Relaxed crystal structures

GaSn2Cl5 (I4/mcm), relaxed in r2SCAN+rVV10:
{"group": "I4/mcm", "cell": {"a": 7.863, "c": 13.389}, "sites": [["Ga", "4a", 0, 0, 0.25], ["Sn", "8h", 0.1704, 0.6704, 0], ["Cl", "4c", 0, 0, 0], ["Cl", "16l", 0.1669, 0.6669, 0.3595]]}

CaSn2Cl6 (Amm2), relaxed in r2SCAN+rVV10:
{"group": "Amm2", "cell": {"a": 4.11, "b": 13.158, "c": 8.178}, "sites": [["Ca", "2a", 0, 0, 0], ["Sn", "4e", 0.5, 0.1655, 0.464], ["Cl", "2a", 0, 0, 0.4211], ["Cl", "2b", 0.5, 0, 0.7789], ["Cl", "4d", 0, 0.2139, 0.8467], ["Cl", "4e", 0.5, 0.1257, 0.146]]}

SrSn2Cl6 (Amm2), relaxed in r2SCAN+rVV10:
{"group": "Amm2", "cell": {"a": 4.293, "b": 13.12, "c": 8.242}, "sites": [["Sr", "2a", 0, 0, 0], ["Sn", "4e", 0.5, 0.1635, 0.4612], ["Cl", "2a", 0, 0, 0.4085], ["Cl", "2b", 0.5, 0, 0.7632], ["Cl", "4d", 0, 0.2187, 0.8523], ["Cl", "4e", 0.5, 0.1309, 0.1444]]}

CaSn2BrCl5 (Amm2), relaxed in r2SCAN+rVV10:
{"group": "Amm2", "cell": {"a": 4.161, "b": 13.317, "c": 8.191}, "sites": [["Ca", "2a", 0, 0, 0], ["Sn", "4e", 0.5, 0.1716, 0.4626], ["Br", "2a", 0, 0, 0.4262], ["Cl", "2b", 0.5, 0, 0.7843], ["Cl", "4d", 0, 0.212, 0.843], ["Cl", "4e", 0.5, 0.1264, 0.145]]}

CaSn2Cl6 (Amm2), relaxed in r2SCAN+rVV10:
{"group": "Amm2", "cell": {"a": 8.2, "b": 13.563, "c": 8.084}, "sites": [["Ca", "4c", 0.2483, 0, 0], ["Sn", "4d", 0, 0.2052, 0.4767], ["Sn", "4e", 0.5, 0.1433, 0.5389], ["Cl", "2a", 0, 0, 0.2227], ["Cl", "2b", 0.5, 0, 0.225], ["Cl", "4c", 0.2717, 0, 0.5781], ["Cl", "4d", 0, 0.1182, 0.8403], ["Cl", "4e", 0.5, 0.1267, 0.8599], ["Cl", "8f", 0.2356, 0.2106, 0.1543]]}

CaSn2Cl6 (Amm2), relaxed in r2SCAN:
{"group": "Amm2", "cell": {"a": 8.237, "b": 13.809, "c": 8.337}, "sites": [["Ca", "4c", 0.248, 0, 0], ["Sn", "4d", 0, 0.2121, 0.4708], ["Sn", "4e", 0.5, 0.1406, 0.5435], ["Cl", "2a", 0, 0, 0.2119], ["Cl", "2b", 0.5, 0, 0.2144], ["Cl", "4c", 0.275, 0, 0.5713], ["Cl", "4d", 0, 0.1169, 0.8368], ["Cl", "4e", 0.5, 0.1253, 0.8531], ["Cl", "8f", 0.2334, 0.2114, 0.1438]]}

SrSn2Cl6 (Amm2), relaxed in r2SCAN+rVV10:
{"group": "Amm2", "cell": {"a": 8.661, "b": 13.596, "c": 8.045}, "sites": [["Sr", "4c", 0.2482, 0, 0], ["Sn", "4d", 0, 0.2046, 0.4771], ["Sn", "4e", 0.5, 0.1424, 0.543], ["Cl", "2a", 0, 0, 0.2386], ["Cl", "2b", 0.5, 0, 0.2407], ["Cl", "4c", 0.283, 0, 0.5912], ["Cl", "4d", 0, 0.1199, 0.8352], ["Cl", "4e", 0.5, 0.1332, 0.8655], ["Cl", "8f", 0.2296, 0.2133, 0.1509]]}

SrSn2ICl5 (Ama2), relaxed in r2SCAN+rVV10:
{"group": "Ama2", "cell": {"a": 8.867, "b": 13.595, "c": 8.437}, "sites": [["Sr", "4a", 0, 0, 0], ["Sn", "4b", 0.25, 0.133, 0.4357], ["Sn", "4b", 0.25, 0.2962, 0.0626], ["I", "4a", 0, 0, 0.5892], ["Cl", "4b", 0.25, 0.1309, 0.8756], ["Cl", "4b", 0.25, 0.368, 0.3849], ["Cl", "4b", 0.25, 0.4842, 0.741], ["Cl", "8c", 0.0335, 0.1942, 0.2029]]}
